Relaxed structures: P-3m1 Tm2O2S(0001) on R-3c AlF3(0001)

7 cells of Tm2O2S(0001) on 4 of AlF3(0001), with [1-540] along [1-210]; the film is strained by −2.2% and −2.2% in the plane and +1.8% along its normal. The learned potential PET-MAD placed the film on the substrate, for up to three pairs of terminations. DFT then relaxed up to 6 Å on each side of the interface, with the rest of the substrate held and the rest of the film rigid, and the same atoms of each slab alone.

The interface (36 Al, 108 F, 42 O, 21 S and 42 Tm atoms), relaxed in r2SCAN+rVV10:
249
Lattice="-9.5902 0 0 4.7951 -8.3054 0 0 0 53.76" pbc="T T F"
F -2.363 -6.903 7.187
F -4.76 -2.751 7.187
F 2.723 -6.011 7.396
F 0.325 -1.858 7.396
F 1.335 -8.228 7.785
F -1.063 -4.075 7.785
Al 2.224 -7.052 8.572
Al -0.174 -2.899 8.572
Al -2.379 -6.89 8.797
Al -4.777 -2.737 8.797
F -3.902 -6.656 9.6
F -4.333 -4.217 9.588
F -6.3 -2.504 9.6
F -6.731 -0.065 9.588
F 2.954 -8.279 9.713
F 0.884 -6.622 9.683
F -1.46 -5.789 9.746
F 0.557 -4.127 9.713
F -1.514 -2.469 9.683
F -3.857 -1.637 9.746
F 3.282 -5.855 9.772
F 0.885 -1.702 9.772
Al -4.873 -5.567 10.726
Al -7.271 -1.414 10.726
Al 0.04 -5.494 10.751
Al -2.357 -1.341 10.751
F -3.378 -5.261 11.737
F -5.776 -1.108 11.737
F -5.273 -6.929 11.804
F -0.502 -6.91 11.767
F 1.463 -5.271 11.804
F -5.736 -4.387 11.772
F -0.949 -4.408 11.79
F -7.67 -2.777 11.804
F -2.899 -2.757 11.767
F -0.934 -1.119 11.804
F -3.347 -0.256 11.79
F -8.133 -0.234 11.772
Al -0.01 -8.302 12.815
Al -7.184 -4.154 12.838
Al -2.408 -4.149 12.815
Al -9.582 -0.001 12.838
F -1.441 -8.033 13.869
F 3.354 -8.033 13.869
F -3.839 -7.194 13.869
F 0.956 -7.194 13.869
F -1.913 -5.537 13.869
F 2.882 -5.537 13.869
F -3.839 -3.88 13.869
F 0.956 -3.88 13.869
F -6.236 -3.041 13.869
F -1.441 -3.041 13.869
F -4.311 -1.384 13.869
F 0.484 -1.384 13.869
Al -2.398 -6.921 14.909
Al 2.398 -6.921 14.909
Al -4.795 -2.768 14.909
Al 0 -2.768 14.909
F -0.957 -6.649 15.949
F 3.839 -6.649 15.949
F -3.354 -5.809 15.949
F 1.441 -5.809 15.949
F -5.28 -4.153 15.949
F -0.485 -4.153 15.949
F -3.354 -2.496 15.949
F 1.441 -2.496 15.949
F -5.752 -1.657 15.949
F -0.957 -1.657 15.949
F -7.677 0 15.949
F -2.882 0 15.949
Al -4.795 -5.537 16.989
Al 0 -5.537 16.989
Al -7.193 -1.384 16.989
Al -2.398 -1.384 16.989
F -4.311 -6.921 18.029
F 0.484 -6.921 18.029
F -6.236 -5.264 18.029
F -1.441 -5.264 18.029
F -3.839 -4.425 18.029
F 0.957 -4.425 18.029
F -6.708 -2.768 18.029
F -1.913 -2.768 18.029
F -8.634 -1.112 18.029
F -3.839 -1.112 18.029
F -6.236 -0.273 18.029
F -1.441 -0.273 18.029
Al -2.398 -4.153 19.069
Al 2.398 -4.153 19.069
Al -4.795 0 19.069
Al 0 0 19.069
F -3.354 -8.033 20.108
F 1.441 -8.033 20.108
F -0.957 -7.194 20.108
F 3.839 -7.194 20.108
F -2.882 -5.537 20.108
F 1.913 -5.537 20.108
F -5.752 -3.88 20.108
F -0.957 -3.88 20.108
F -3.354 -3.041 20.108
F 1.441 -3.041 20.108
F -5.28 -1.384 20.108
F -0.485 -1.384 20.108
Al -2.401 -6.926 21.125
Al 2.425 -6.927 21.151
Al -4.813 -2.755 21.167
Al -0.006 -2.768 21.168
F -3.862 -6.696 22.122
F 0.967 -6.651 22.126
F -1.446 -5.762 22.088
F -4.362 -4.164 22.161
F 0.502 -4.166 22.226
F -3.82 -1.656 22.186
F 0.899 -1.607 22.22
F -1.871 -0.011 22.187
F -2.003 -8.262 22.267
F 3.374 -5.872 22.301
F -1.433 -2.505 22.258
F -6.231 -2.415 22.252
Al -4.654 -5.593 23.24
Al -0.046 -5.623 23.162
Al -7.3 -1.313 23.321
Al -2.405 -1.344 23.265
F -0.569 -7.079 23.985
F -3.119 -5.166 23.992
F -7.787 -2.884 24.113
F -3.373 -0.154 24.197
F 1.452 -5.487 24.308
F -5.601 -4.466 24.322
F -0.853 -4.547 24.313
F -2.957 -2.716 24.29
F -4.935 -6.896 24.424
F -5.904 -1.102 24.414
F -1.052 -1.07 24.415
F -8.276 -0.478 24.616
Al 2.422 -4.242 24.932
Al -2.303 -4.046 25.248
Al 0.024 -8.282 25.272
Al -0.266 -0.015 25.645
F 3.088 -7.48 26.153
F -1.235 -3.084 26.186
F -0.288 -6.971 26.293
F -3.335 -4.831 26.319
F -4.288 -1.239 26.297
F -7.069 -3.693 26.445
O 0.079 -0.523 27.311
O -5.683 -5.377 28.021
O 0.487 -4.294 28.023
O -2.266 -6.629 28.054
O -2.944 -3.027 28.126
O -6.364 -1.788 28.081
O 1.23 -7.774 28.162
Tm 3.219 -7.314 28.53
Tm -0.894 -2.751 28.494
Tm -0.196 -6.247 28.592
Tm -3.627 -5.018 28.599
Tm -4.286 -1.445 28.615
Tm -7.043 -3.799 28.674
Tm -7.666 -0.247 28.664
S -4.321 -7.012 30.432
S -1.545 -4.612 30.446
S 1.125 -2.218 30.414
S -2.151 -1.05 30.398
S -0.862 -8.172 30.499
S 1.884 -5.799 30.474
S -4.983 -3.425 30.489
Tm 1.199 -7.773 32.306
Tm -2.234 -6.591 32.31
Tm -5.666 -5.399 32.313
Tm 0.499 -4.22 32.309
Tm -2.915 -3.032 32.299
Tm -6.34 -1.841 32.315
Tm -0.186 -0.657 32.315
O 3.247 -7.381 32.907
O -0.179 -6.195 32.904
O -3.603 -5.01 32.895
O -7.041 -3.813 32.9
O -0.864 -2.636 32.904
O -4.279 -1.446 32.895
O -7.719 -0.263 32.9
O 1.19 -7.775 34.574
O -2.235 -6.589 34.574
O -5.66 -5.402 34.574
O 0.505 -4.216 34.574
O -2.92 -3.029 34.574
O -6.345 -1.843 34.574
O -0.18 -0.656 34.574
Tm 3.246 -7.38 35.171
Tm -0.18 -6.193 35.171
Tm -3.605 -5.007 35.171
Tm -7.03 -3.821 35.171
Tm -0.865 -2.634 35.171
Tm -4.29 -1.448 35.171
Tm -7.715 -0.261 35.171
S -0.865 -8.17 37.032
S -4.29 -6.983 37.032
S 1.875 -5.797 37.032
S -1.55 -4.61 37.032
S -4.975 -3.424 37.032
S 1.19 -2.237 37.032
S -2.235 -1.051 37.032
Tm 1.191 -7.775 38.893
Tm -2.234 -6.589 38.893
Tm -5.659 -5.402 38.893
Tm 0.506 -4.216 38.893
Tm -2.919 -3.029 38.893
Tm -6.344 -1.843 38.893
Tm -0.179 -0.656 38.893
O 3.246 -7.38 39.49
O -0.18 -6.194 39.49
O -3.605 -5.007 39.49
O -7.03 -3.821 39.49
O -0.865 -2.634 39.49
O -4.29 -1.448 39.49
O -7.715 -0.261 39.49
O 1.19 -7.775 41.163
O -2.235 -6.589 41.163
O -5.66 -5.402 41.163
O 0.505 -4.216 41.163
O -2.92 -3.029 41.163
O -6.345 -1.843 41.163
O -0.18 -0.656 41.163
Tm 3.243 -7.379 41.815
Tm -0.182 -6.193 41.815
Tm -3.607 -5.006 41.815
Tm -7.032 -3.82 41.815
Tm -0.867 -2.633 41.815
Tm -4.292 -1.447 41.815
Tm -7.717 -0.26 41.815
S -0.865 -8.171 43.721
S -4.29 -6.985 43.721
S 1.876 -5.798 43.721
S -1.55 -4.612 43.721
S -4.975 -3.425 43.721
S 1.19 -2.239 43.721
S -2.235 -1.052 43.721
Tm 1.191 -7.776 45.638
Tm -2.235 -6.59 45.638
Tm -5.66 -5.403 45.638
Tm 0.506 -4.217 45.638
Tm -2.92 -3.03 45.638
Tm -6.345 -1.844 45.638
Tm -0.179 -0.657 45.638
O 3.246 -7.382 46.299
O -0.179 -6.195 46.299
O -3.604 -5.009 46.299
O -7.029 -3.822 46.299
O -0.864 -2.636 46.299
O -4.289 -1.449 46.299
O -7.714 -0.263 46.299

The strained slab of P-3m1 Tm2O2S(0001) alone (42 O, 21 S and 42 Tm atoms), relaxed in r2SCAN+rVV10:
105
Lattice="-9.5902 0 0 4.7951 -8.3054 0 0 0 32" pbc="T T F"
O 1.19 -7.768 6.965
O -2.235 -6.581 6.965
O -5.66 -5.394 6.965
O 0.505 -4.208 6.965
O -2.92 -3.022 6.965
O -6.345 -1.835 6.965
O -0.18 -0.649 6.965
Tm 3.245 -7.372 7.587
Tm -0.18 -6.186 7.587
Tm -3.605 -4.999 7.587
Tm -7.03 -3.812 7.587
Tm -0.865 -2.626 7.587
Tm -4.29 -1.44 7.587
Tm -7.715 -0.253 7.587
S -0.865 -8.163 9.444
S -4.29 -6.976 9.444
S 1.875 -5.79 9.444
S -1.55 -4.604 9.444
S -4.975 -3.417 9.444
S 1.19 -2.231 9.444
S -2.235 -1.044 9.444
Tm 1.19 -7.767 11.304
Tm -2.235 -6.581 11.304
Tm -5.66 -5.394 11.304
Tm 0.505 -4.208 11.304
Tm -2.92 -3.022 11.304
Tm -6.345 -1.835 11.304
Tm -0.18 -0.649 11.304
O 3.245 -7.372 11.895
O -0.18 -6.186 11.895
O -3.605 -4.999 11.895
O -7.03 -3.812 11.895
O -0.865 -2.626 11.895
O -4.29 -1.44 11.895
O -7.715 -0.253 11.895
O 1.19 -7.767 13.572
O -2.235 -6.581 13.572
O -5.66 -5.394 13.572
O 0.505 -4.208 13.572
O -2.92 -3.022 13.572
O -6.345 -1.835 13.572
O -0.18 -0.649 13.572
Tm 3.246 -7.372 14.168
Tm -0.179 -6.186 14.168
Tm -3.605 -4.999 14.168
Tm -7.03 -3.813 14.168
Tm -0.865 -2.626 14.168
Tm -4.29 -1.44 14.168
Tm -7.715 -0.253 14.168
S -0.865 -8.162 16.029
S -4.29 -6.975 16.029
S 1.876 -5.789 16.029
S -1.55 -4.602 16.029
S -4.975 -3.416 16.029
S 1.19 -2.229 16.029
S -2.235 -1.043 16.029
Tm 1.191 -7.767 17.891
Tm -2.234 -6.581 17.891
Tm -5.659 -5.394 17.891
Tm 0.506 -4.208 17.891
Tm -2.919 -3.021 17.891
Tm -6.344 -1.835 17.891
Tm -0.179 -0.648 17.891
O 3.245 -7.372 18.488
O -0.18 -6.186 18.488
O -3.605 -4.999 18.488
O -7.03 -3.813 18.488
O -0.865 -2.626 18.488
O -4.29 -1.44 18.488
O -7.715 -0.253 18.488
O 1.19 -7.767 20.161
O -2.235 -6.581 20.161
O -5.66 -5.394 20.161
O 0.505 -4.208 20.161
O -2.92 -3.022 20.161
O -6.345 -1.835 20.161
O -0.18 -0.649 20.161
Tm 3.243 -7.371 20.812
Tm -0.182 -6.185 20.812
Tm -3.607 -4.998 20.812
Tm -7.032 -3.812 20.812
Tm -0.867 -2.625 20.812
Tm -4.292 -1.439 20.812
Tm -7.717 -0.252 20.812
S -0.865 -8.163 22.718
S -4.29 -6.977 22.718
S 1.876 -5.79 22.718
S -1.55 -4.604 22.718
S -4.975 -3.417 22.718
S 1.19 -2.231 22.718
S -2.235 -1.044 22.718
Tm 1.191 -7.768 24.636
Tm -2.235 -6.582 24.636
Tm -5.66 -5.395 24.636
Tm 0.506 -4.209 24.636
Tm -2.92 -3.022 24.636
Tm -6.345 -1.836 24.636
Tm -0.179 -0.649 24.636
O 3.246 -7.374 25.296
O -0.179 -6.187 25.296
O -3.604 -5.001 25.296
O -7.029 -3.814 25.296
O -0.864 -2.628 25.296
O -4.289 -1.441 25.296
O -7.714 -0.255 25.296

The interface (36 Al, 108 F, 42 O, 21 S and 42 Tm atoms), relaxed in r2SCAN+rVV10:
249
Lattice="-9.5902 0 0 4.7951 -8.3054 0 0 0 56" pbc="T T F"
F 2.425 -6.735 7.532
F 0.027 -2.582 7.532
Al 2.452 -6.866 9.157
Al 0.054 -2.714 9.157
F -4.001 -6.348 9.809
F -6.399 -2.195 9.809
F 3.098 -8.258 9.917
F 0.938 -6.662 9.925
F -1.356 -5.573 9.879
F 0.7 -4.105 9.917
F -1.46 -2.51 9.925
F -3.754 -1.421 9.879
F -6.295 -5.58 9.958
F -8.692 -1.428 9.958
Al -0.079 -5.516 10.955
Al -2.476 -1.363 10.955
Al -4.809 -5.612 11.059
Al -7.207 -1.459 11.059
F -0.512 -6.894 12.029
F 1.435 -5.284 12.004
F -3.366 -5.192 11.992
F -5.726 -4.38 11.989
F -2.909 -2.741 12.029
F -0.963 -1.131 12.004
F -5.763 -1.04 11.992
F -8.123 -0.228 11.989
F -5.352 -6.941 12.066
F -0.906 -4.34 12.07
F -7.749 -2.789 12.066
F -3.304 -0.188 12.07
Al 0.009 -8.269 13.061
Al 2.387 -4.186 13.07
Al -2.388 -4.117 13.061
Al -0.01 -0.033 13.07
F 3.354 -8.067 14.133
F -1.442 -8.03 14.113
F -3.843 -7.209 14.098
F 0.946 -7.163 14.13
F 2.913 -5.56 14.088
F -1.931 -5.532 14.095
F -3.839 -3.878 14.113
F 0.956 -3.914 14.133
F -6.241 -3.057 14.098
F -1.452 -3.01 14.13
F -4.329 -1.379 14.095
F 0.515 -1.407 14.088
Al -2.398 -6.921 15.157
Al 2.398 -6.921 15.157
Al -4.795 -2.768 15.157
Al 0 -2.768 15.157
F -0.957 -6.649 16.197
F 3.839 -6.649 16.197
F -3.354 -5.809 16.197
F 1.441 -5.809 16.197
F -5.28 -4.153 16.197
F -0.485 -4.153 16.197
F -3.354 -2.496 16.197
F 1.441 -2.496 16.197
F -5.752 -1.657 16.197
F -0.957 -1.657 16.197
F -7.677 0 16.197
F -2.882 0 16.197
Al -4.795 -5.537 17.237
Al 0 -5.537 17.237
Al -7.193 -1.384 17.237
Al -2.398 -1.384 17.237
F -4.311 -6.921 18.277
F 0.484 -6.921 18.277
F -6.236 -5.264 18.277
F -1.441 -5.264 18.277
F -3.839 -4.425 18.277
F 0.957 -4.425 18.277
F -6.708 -2.768 18.277
F -1.913 -2.768 18.277
F -8.634 -1.112 18.277
F -3.839 -1.112 18.277
F -6.236 -0.273 18.277
F -1.441 -0.273 18.277
Al -2.398 -4.153 19.317
Al 2.398 -4.153 19.317
Al -4.795 0 19.317
Al 0 0 19.317
F -3.354 -8.033 20.357
F 1.441 -8.033 20.357
F -0.957 -7.194 20.357
F 3.839 -7.194 20.357
F -2.882 -5.537 20.357
F 1.913 -5.537 20.357
F -5.752 -3.88 20.357
F -0.957 -3.88 20.357
F -3.354 -3.041 20.357
F 1.441 -3.041 20.357
F -5.28 -1.384 20.357
F -0.485 -1.384 20.357
Al -2.398 -6.921 21.397
Al 2.398 -6.921 21.397
Al -4.795 -2.768 21.397
Al 0 -2.768 21.397
F 0.908 -6.742 22.41
F -3.84 -6.636 22.439
F -6.242 -5.777 22.427
F 0.456 -4.191 22.424
F -4.297 -4.139 22.431
F 0.962 -1.67 22.427
F -3.801 -1.645 22.443
F -6.707 -0.019 22.416
F 2.913 -8.277 22.453
F -1.431 -5.854 22.455
F -6.225 -2.492 22.452
F -1.412 -2.482 22.496
Al 0.017 -5.602 23.466
Al -4.785 -5.509 23.486
Al -7.207 -1.385 23.488
Al -2.352 -1.333 23.503
F 1.597 -5.424 24.313
F -5.331 -6.858 24.506
F -3.34 -5.212 24.507
F -1.011 -4.52 24.471
F -7.732 -2.849 24.472
F -5.785 -1.062 24.533
F -8.164 -0.261 24.47
F -5.701 -4.314 24.554
F -2.946 -2.686 24.557
F -0.958 -1 24.594
F -3.33 -0.248 24.568
F -0.465 -6.902 24.7
Al 2.386 -4.311 25.495
Al -2.391 -4.051 25.506
Al -4.718 -8.121 25.644
Al -4.724 -0.045 25.601
F 0.688 -4.496 26.216
F -1.18 -2.971 26.324
F -3.749 -7.083 26.539
F 3.073 -5.581 26.539
F 0.605 -1.254 26.602
F 0.989 -7.246 26.749
F 3.429 -7.979 26.831
F -7.251 -3.063 26.823
F -3.164 -4.372 26.926
Al 0.495 -2.926 26.946
F -4.967 -1.102 26.855
Al 2.409 -6.795 27.731
F 1.605 -5.388 28.383
F 0.082 -3.075 28.533
O 2.638 -7.362 29.432
O -3.638 -5.994 29.945
O -2.942 -2.43 29.922
O -5.649 -0.054 29.938
O -6.362 -3.582 29.957
O 0.559 -1.145 30.022
O -0.297 -4.857 30.173
Tm 1.788 -5.1 30.531
Tm -4.307 -4.015 30.502
Tm -0.877 -2.806 30.515
Tm -3.641 -0.511 30.514
Tm -4.943 -7.568 30.55
Tm -1.606 -6.412 30.606
Tm -7.016 -1.615 30.564
S -2.936 -7.96 32.441
S 0.536 -6.809 32.378
S -5.716 -5.602 32.356
S -2.289 -4.389 32.43
S 1.17 -3.197 32.405
S -4.979 -2.031 32.401
S -1.582 -0.816 32.368
Tm -0.203 -4.795 34.247
Tm 2.539 -7.17 34.257
Tm -3.623 -5.978 34.257
Tm -6.37 -3.61 34.254
Tm -2.942 -2.428 34.257
Tm 0.485 -1.232 34.26
Tm -5.672 -0.052 34.26
O -4.998 -7.562 34.847
O -1.563 -6.378 34.846
O 1.853 -5.191 34.845
O -4.322 -4.006 34.85
O -0.883 -2.815 34.844
O -7.048 -1.634 34.849
O -3.62 -0.448 34.853
O 2.54 -7.168 36.522
O -3.625 -5.982 36.522
O -0.2 -4.795 36.522
O -6.365 -3.609 36.522
O -2.94 -2.422 36.522
O 0.485 -1.236 36.522
O -5.68 -0.05 36.522
Tm -4.995 -7.564 37.118
Tm -1.57 -6.377 37.118
Tm 1.855 -5.191 37.118
Tm -4.31 -4.004 37.118
Tm -0.885 -2.818 37.118
Tm -7.05 -1.631 37.118
Tm -3.625 -0.445 37.118
S -2.94 -7.96 38.979
S 0.485 -6.774 38.979
S -5.68 -5.587 38.979
S -2.255 -4.401 38.979
S 1.17 -3.215 38.979
S -4.995 -2.028 38.979
S -1.57 -0.842 38.979
Tm 2.541 -7.168 40.84
Tm -3.624 -5.982 40.84
Tm -0.199 -4.795 40.84
Tm -6.364 -3.609 40.84
Tm -2.939 -2.422 40.84
Tm 0.486 -1.236 40.84
Tm -5.679 -0.05 40.84
O -4.995 -7.564 41.437
O -1.57 -6.377 41.437
O 1.855 -5.191 41.437
O -4.31 -4.004 41.437
O -0.885 -2.818 41.437
O -7.05 -1.631 41.437
O -3.625 -0.445 41.437
O 2.54 -7.168 43.111
O -3.625 -5.982 43.111
O -0.2 -4.795 43.111
O -6.365 -3.609 43.111
O -2.94 -2.422 43.111
O 0.485 -1.236 43.111
O -5.68 -0.05 43.111
Tm -4.997 -7.564 43.762
Tm -1.572 -6.378 43.762
Tm 1.853 -5.191 43.762
Tm -4.312 -4.005 43.762
Tm -0.887 -2.819 43.762
Tm -7.053 -1.632 43.762
Tm -3.627 -0.446 43.762
S -2.94 -7.959 45.668
S 0.485 -6.772 45.668
S -5.68 -5.586 45.668
S -2.255 -4.399 45.668
S 1.17 -3.213 45.668
S -4.995 -2.026 45.668
S -1.57 -0.84 45.668
Tm 2.54 -7.167 47.586
Tm -3.625 -5.981 47.586
Tm -0.2 -4.795 47.586
Tm -6.365 -3.608 47.586
Tm -2.94 -2.421 47.586
Tm 0.485 -1.235 47.586
Tm -5.68 -0.049 47.586
O -4.995 -7.562 48.246
O -1.569 -6.376 48.246
O 1.856 -5.189 48.246
O -4.31 -4.003 48.246
O -0.885 -2.816 48.246
O -7.05 -1.63 48.246
O -3.625 -0.443 48.246
